Relaxed structures from a DFT study of the reaction SiH2Cl2(g) → SiH2Cl* + Cl* (dissociative adsorption) at the two atoms of one dimer (bare Si and bare Si) on otherwise H-covered Si(001)-2×1, with one Ga atom in the nearest like top site that isn't bonded to the site

They can include metastable forms and reference structures, such as a clean host or a free molecule. Learned potentials proposed many of the starting structures, and made any amorphous part.

A slab (Cl2GaH47Si112), relaxed in r2SCAN+rVV10 with the first 64 atoms held:
162
Lattice="15.3748 0 0 0 15.3748 0 0 0 27.5" pbc="T T F"
H 1.922 0.789 6
H 5.766 0.789 6
H 9.609 0.789 6
H 13.453 0.789 6
H 1.922 3.055 6
H 5.766 3.055 6
H 9.609 3.055 6
H 13.453 3.055 6
H 1.922 4.633 6
H 5.766 4.633 6
H 9.609 4.633 6
H 13.453 4.633 6
H 1.922 6.899 6
H 5.766 6.899 6
H 9.609 6.899 6
H 13.453 6.899 6
H 1.922 8.476 6
H 5.766 8.476 6
H 9.609 8.476 6
H 13.453 8.476 6
H 1.922 10.742 6
H 5.766 10.742 6
H 9.609 10.742 6
H 13.453 10.742 6
H 1.922 12.32 6
H 5.766 12.32 6
H 9.609 12.32 6
H 13.453 12.32 6
H 1.922 14.586 6
H 5.766 14.586 6
H 9.609 14.586 6
H 13.453 14.586 6
Si 1.922 1.922 6.968
Si 5.766 1.922 6.968
Si 9.609 1.922 6.968
Si 13.453 1.922 6.968
Si 1.922 5.766 6.968
Si 5.766 5.766 6.968
Si 9.609 5.766 6.968
Si 13.453 5.766 6.968
Si 1.922 9.609 6.968
Si 5.766 9.609 6.968
Si 9.609 9.609 6.968
Si 13.453 9.609 6.968
Si 1.922 13.453 6.968
Si 5.766 13.453 6.968
Si 9.609 13.453 6.968
Si 13.453 13.453 6.968
Si 0 1.922 8.327
Si 3.844 1.922 8.327
Si 7.687 1.922 8.327
Si 11.531 1.922 8.327
Si 0 5.766 8.327
Si 3.844 5.766 8.327
Si 7.687 5.766 8.327
Si 11.531 5.766 8.327
Si 0 9.609 8.327
Si 3.844 9.609 8.327
Si 7.687 9.609 8.327
Si 11.531 9.609 8.327
Si 0 13.453 8.327
Si 3.844 13.453 8.327
Si 7.687 13.453 8.327
Si 11.531 13.453 8.327
Si 7.657 0.001 9.686
Si 11.56 0.001 9.685
Si 3.886 3.845 9.69
Si 7.657 3.844 9.688
Si 11.562 3.841 9.687
Si 15.343 3.844 9.684
Si 3.874 7.69 9.68
Si 7.653 7.686 9.689
Si 11.552 7.686 9.689
Si 15.342 7.689 9.682
Si 3.881 11.53 9.686
Si 7.653 11.532 9.681
Si 11.574 11.534 9.674
Si 15.347 11.531 9.683
Si 3.87 15.372 9.677
Si 15.34 15.373 9.682
Si 9.62 11.545 10.934
Si 9.611 0.011 10.969
Si 1.924 3.844 10.956
Si 9.611 3.833 10.967
Si 1.921 7.689 10.957
Si 9.602 7.679 10.981
Si 1.926 11.53 10.959
Si 1.919 15.372 10.955
Si 5.776 3.85 11.142
Si 13.453 3.839 11.125
Si 5.755 7.695 11.123
Si 13.449 7.69 11.118
Si 5.769 11.525 11.132
Si 13.457 11.535 11.121
Si 5.755 15.366 11.11
Si 13.452 15.371 11.122
Si 1.917 1.919 12.269
Si 9.598 1.924 12.307
Si 9.57 5.749 12.309
Si 1.919 5.767 12.271
Si 1.924 9.608 12.276
Si 9.583 9.631 12.261
Si 1.922 13.452 12.274
Si 9.609 13.452 12.266
Si 5.758 1.901 12.511
Si 13.451 1.913 12.525
Si 5.77 5.789 12.535
Si 13.46 5.772 12.516
Si 5.777 9.606 12.541
Si 13.461 9.611 12.518
Si 5.763 13.453 12.522
Si 13.452 13.451 12.528
Si 0.107 1.917 13.763
Si 3.733 1.912 13.753
Si 7.75 1.856 13.78
Si 11.436 1.925 13.785
Si 11.453 5.706 13.785
Si 0.108 5.766 13.766
Si 3.733 5.772 13.762
Si 7.76 5.884 13.826
Si 0.11 9.611 13.769
Si 3.737 9.608 13.771
Si 7.81 9.587 13.79
Si 11.43 9.658 13.756
Si 7.795 13.437 13.756
Si 0.108 13.452 13.767
Si 3.735 13.452 13.767
Si 11.418 13.451 13.765
Si 10.473 7.684 14.531
Ga 8.467 3.859 14.828
Si 0.716 -0.001 14.987
Si 3.124 -0.001 14.985
Si 0.715 3.84 14.98
Si 3.124 3.838 14.962
Si 0.709 7.687 14.988
Si 3.116 7.688 14.988
Si 0.718 11.533 14.988
Si 3.126 11.531 14.988
Si 8.374 11.527 14.982
Si 10.778 11.548 14.999
Si 8.404 15.337 14.985
Si 10.812 15.37 14.988
Si 10.899 3.82 15.067
Si 8.271 7.742 15.195
H 5.774 5.836 16.318
H 0.18 0 16.38
H 3.662 0.007 16.378
H 0.193 3.841 16.379
H 3.656 3.826 16.361
H 11.524 3.843 16.421
H 0.171 7.686 16.381
H 3.646 7.684 16.386
H 0.181 11.531 16.382
H 3.659 11.533 16.383
H 7.848 11.545 16.38
H 11.333 11.526 16.384
H 7.871 15.328 16.381
H 11.342 15.354 16.384
Cl 7.435 3.724 17.353
Si 6.093 5.292 17.648
H 4.949 4.708 18.363
Cl 6.958 6.695 18.828

A slab (Cl2GaH47Si112), relaxed in r2SCAN+rVV10 with the first 64 atoms held:
162
Lattice="15.3748 0 0 0 15.3748 0 0 0 27.5" pbc="T T F"
H 1.922 0.789 6
H 5.766 0.789 6
H 9.609 0.789 6
H 13.453 0.789 6
H 1.922 3.055 6
H 5.766 3.055 6
H 9.609 3.055 6
H 13.453 3.055 6
H 1.922 4.633 6
H 5.766 4.633 6
H 9.609 4.633 6
H 13.453 4.633 6
H 1.922 6.899 6
H 5.766 6.899 6
H 9.609 6.899 6
H 13.453 6.899 6
H 1.922 8.476 6
H 5.766 8.476 6
H 9.609 8.476 6
H 13.453 8.476 6
H 1.922 10.742 6
H 5.766 10.742 6
H 9.609 10.742 6
H 13.453 10.742 6
H 1.922 12.32 6
H 5.766 12.32 6
H 9.609 12.32 6
H 13.453 12.32 6
H 1.922 14.586 6
H 5.766 14.586 6
H 9.609 14.586 6
H 13.453 14.586 6
Si 1.922 1.922 6.968
Si 5.766 1.922 6.968
Si 9.609 1.922 6.968
Si 13.453 1.922 6.968
Si 1.922 5.766 6.968
Si 5.766 5.766 6.968
Si 9.609 5.766 6.968
Si 13.453 5.766 6.968
Si 1.922 9.609 6.968
Si 5.766 9.609 6.968
Si 9.609 9.609 6.968
Si 13.453 9.609 6.968
Si 1.922 13.453 6.968
Si 5.766 13.453 6.968
Si 9.609 13.453 6.968
Si 13.453 13.453 6.968
Si 0 1.922 8.327
Si 3.844 1.922 8.327
Si 7.687 1.922 8.327
Si 11.531 1.922 8.327
Si 0 5.766 8.327
Si 3.844 5.766 8.327
Si 7.687 5.766 8.327
Si 11.531 5.766 8.327
Si 0 9.609 8.327
Si 3.844 9.609 8.327
Si 7.687 9.609 8.327
Si 11.531 9.609 8.327
Si 0 13.453 8.327
Si 3.844 13.453 8.327
Si 7.687 13.453 8.327
Si 11.531 13.453 8.327
Si 7.657 0.001 9.685
Si 11.564 -0.001 9.682
Si 3.886 3.847 9.691
Si 7.657 3.845 9.689
Si 11.562 3.843 9.687
Si 15.345 3.844 9.684
Si 3.874 7.689 9.682
Si 7.651 7.685 9.691
Si 11.549 7.684 9.692
Si 15.342 7.688 9.682
Si 3.881 11.53 9.685
Si 7.652 11.532 9.68
Si 11.574 11.534 9.673
Si 15.347 11.532 9.682
Si 3.87 15.371 9.676
Si 15.343 15.373 9.682
Si 9.619 11.545 10.931
Si 1.921 0 10.956
Si 9.615 0.005 10.961
Si 1.926 3.846 10.959
Si 9.61 3.837 10.969
Si 1.92 7.688 10.958
Si 9.598 7.673 10.988
Si 1.925 11.532 10.957
Si 13.454 3.839 11.124
Si 5.775 3.854 11.145
Si 5.755 7.692 11.128
Si 13.448 7.69 11.117
Si 5.768 11.526 11.131
Si 13.457 11.537 11.118
Si 5.754 15.367 11.108
Si 13.455 15.371 11.12
Si 1.921 1.922 12.272
Si 9.607 1.918 12.292
Si 9.559 5.745 12.328
Si 1.922 5.767 12.277
Si 1.922 9.611 12.272
Si 9.583 9.632 12.258
Si 1.922 13.453 12.273
Si 9.609 13.452 12.265
Si 5.753 1.902 12.508
Si 13.457 1.912 12.522
Si 5.766 5.789 12.549
Si 13.461 5.772 12.515
Si 5.773 9.607 12.54
Si 13.462 9.613 12.513
Si 5.762 13.454 12.521
Si 13.453 13.452 12.527
Si 11.432 9.661 13.75
Si 7.757 1.849 13.753
Si 0.109 1.919 13.763
Si 3.733 1.919 13.762
Si 11.441 1.922 13.776
Si 11.456 5.705 13.788
Si 0.107 5.765 13.766
Si 3.73 5.773 13.776
Si 0.108 9.614 13.764
Si 3.733 9.61 13.768
Si 7.808 9.594 13.784
Si 7.794 13.44 13.755
Si 0.109 13.454 13.766
Si 3.734 13.453 13.766
Si 11.419 13.451 13.762
Si 7.747 5.881 13.86
Si 10.477 7.687 14.526
Ga 8.474 3.837 14.816
Si 0.717 0 14.986
Si 3.125 0 14.985
Si 0.717 3.841 14.983
Si 3.126 3.841 14.984
Si 0.703 7.69 14.983
Si 3.108 7.695 14.988
Si 0.717 11.534 14.986
Si 3.125 11.532 14.986
Si 8.374 11.53 14.98
Si 10.778 11.548 14.996
Si 8.406 15.342 14.977
Si 10.813 15.372 14.984
Si 10.904 3.814 15.06
Si 8.278 7.759 15.197
H 0.18 0 16.379
H 3.66 0.002 16.379
H 0.182 3.84 16.377
H 3.65 3.83 16.382
H 11.52 3.828 16.42
H 0.163 7.693 16.376
H 3.618 7.715 16.39
H 0.179 11.531 16.379
H 3.657 11.532 16.381
H 7.848 11.544 16.378
H 11.334 11.525 16.382
H 7.869 15.346 16.372
H 11.342 15.357 16.381
Cl 7.5 3.278 17.332
H 8.669 5.869 17.745
Cl 5.784 6.113 17.686
Si 7.482 5.15 18.232
H 7.466 4.91 19.684

A slab (Cl2GaH47Si112), relaxed in r2SCAN+rVV10 with the first 64 atoms held:
162
Lattice="15.3748 0 0 0 15.3748 0 0 0 27.5" pbc="T T F"
H 1.922 0.789 6
H 5.766 0.789 6
H 9.609 0.789 6
H 13.453 0.789 6
H 1.922 3.055 6
H 5.766 3.055 6
H 9.609 3.055 6
H 13.453 3.055 6
H 1.922 4.633 6
H 5.766 4.633 6
H 9.609 4.633 6
H 13.453 4.633 6
H 1.922 6.899 6
H 5.766 6.899 6
H 9.609 6.899 6
H 13.453 6.899 6
H 1.922 8.476 6
H 5.766 8.476 6
H 9.609 8.476 6
H 13.453 8.476 6
H 1.922 10.742 6
H 5.766 10.742 6
H 9.609 10.742 6
H 13.453 10.742 6
H 1.922 12.32 6
H 5.766 12.32 6
H 9.609 12.32 6
H 13.453 12.32 6
H 1.922 14.586 6
H 5.766 14.586 6
H 9.609 14.586 6
H 13.453 14.586 6
Si 1.922 1.922 6.968
Si 5.766 1.922 6.968
Si 9.609 1.922 6.968
Si 13.453 1.922 6.968
Si 1.922 5.766 6.968
Si 5.766 5.766 6.968
Si 9.609 5.766 6.968
Si 13.453 5.766 6.968
Si 1.922 9.609 6.968
Si 5.766 9.609 6.968
Si 9.609 9.609 6.968
Si 13.453 9.609 6.968
Si 1.922 13.453 6.968
Si 5.766 13.453 6.968
Si 9.609 13.453 6.968
Si 13.453 13.453 6.968
Si 0 1.922 8.327
Si 3.844 1.922 8.327
Si 7.687 1.922 8.327
Si 11.531 1.922 8.327
Si 0 5.766 8.327
Si 3.844 5.766 8.327
Si 7.687 5.766 8.327
Si 11.531 5.766 8.327
Si 0 9.609 8.327
Si 3.844 9.609 8.327
Si 7.687 9.609 8.327
Si 11.531 9.609 8.327
Si 0 13.453 8.327
Si 3.844 13.453 8.327
Si 7.687 13.453 8.327
Si 11.531 13.453 8.327
Si 7.656 0.001 9.686
Si 11.562 0 9.684
Si 15.341 -0.001 9.683
Si 3.885 3.845 9.69
Si 7.657 3.844 9.688
Si 11.562 3.842 9.688
Si 15.343 3.844 9.685
Si 3.873 7.69 9.68
Si 7.652 7.686 9.688
Si 11.554 7.686 9.689
Si 15.343 7.689 9.682
Si 3.881 11.53 9.685
Si 7.653 11.531 9.68
Si 11.574 11.533 9.675
Si 15.347 11.531 9.684
Si 3.87 15.372 9.676
Si 9.619 11.543 10.934
Si 1.92 -0.001 10.957
Si 9.611 0.009 10.966
Si 1.925 3.844 10.957
Si 9.61 3.834 10.967
Si 1.921 7.688 10.958
Si 9.602 7.681 10.978
Si 1.926 11.53 10.959
Si 5.775 3.849 11.141
Si 13.453 3.841 11.127
Si 5.755 7.695 11.122
Si 13.451 7.691 11.118
Si 5.769 11.525 11.131
Si 13.457 11.533 11.123
Si 5.755 15.367 11.11
Si 13.453 15.372 11.122
Si 1.92 1.921 12.272
Si 9.598 1.921 12.303
Si 1.921 5.767 12.273
Si 9.565 5.753 12.307
Si 1.925 9.609 12.276
Si 9.581 9.629 12.264
Si 1.922 13.453 12.274
Si 9.608 13.451 12.264
Si 5.755 1.902 12.512
Si 13.455 1.913 12.527
Si 5.768 5.788 12.533
Si 13.464 5.775 12.518
Si 5.776 9.607 12.54
Si 13.462 9.609 12.522
Si 5.761 13.452 12.519
Si 13.454 13.451 12.528
Si 0.109 1.92 13.766
Si 3.733 1.918 13.761
Si 7.751 1.852 13.776
Si 11.436 1.923 13.782
Si 11.45 5.72 13.78
Si 0.112 5.767 13.77
Si 3.735 5.771 13.763
Si 7.756 5.889 13.824
Si 0.113 9.609 13.771
Si 3.738 9.608 13.769
Si 7.807 9.58 13.793
Si 11.428 9.654 13.759
Si 7.792 13.431 13.752
Si 11.418 13.448 13.761
Si 0.11 13.453 13.767
Si 3.734 13.452 13.767
Si 10.453 7.687 14.54
Ga 8.459 3.86 14.814
Si 0.718 -0.001 14.987
Si 3.126 0 14.985
Si 0.721 3.841 14.984
Si 3.132 3.844 14.979
Si 10.899 3.828 15.05
Si 0.722 7.688 14.991
Si 3.13 7.688 14.99
Si 0.719 11.533 14.988
Si 3.128 11.53 14.987
Si 8.371 11.523 14.98
Si 10.775 11.547 14.998
Si 8.401 15.33 14.979
Si 10.809 15.366 14.984
Si 8.246 7.737 15.216
H 0.181 -0.001 16.381
H 3.662 0.003 16.379
H 0.189 3.841 16.379
H 3.666 3.842 16.374
H 11.533 3.85 16.404
H 0.18 7.688 16.383
H 3.663 7.686 16.385
H 0.183 11.532 16.382
H 3.661 11.534 16.382
H 7.846 11.547 16.378
H 11.331 11.53 16.383
H 7.866 15.32 16.376
H 11.339 15.347 16.382
H 9.558 1.866 17.301
Cl 7.405 3.782 17.303
Si 8.958 2.794 18.272
H 9.877 3.827 18.771
Cl 8.169 1.757 19.829
